Relaxed crystal structures

Al2GeS (P-4m2), relaxed in r2SCAN:
{"group": "P-4m2", "cell": {"a": 4.05, "c": 5.35}, "sites": [["Al", "2g", 0, 0.5, 0.2406], ["Ge", "1a", 0, 0, 0], ["S", "1c", 0.5, 0.5, 0.5]]}

Al2CS (I-42d), relaxed in HSEsol:
{"group": "I-42d", "cell": {"a": 4.989, "c": 9.626}, "sites": [["Al", "8d", 0.1763, 0.25, 0.125], ["C", "4a", 0, 0, 0], ["S", "4b", 0, 0, 0.5]]}
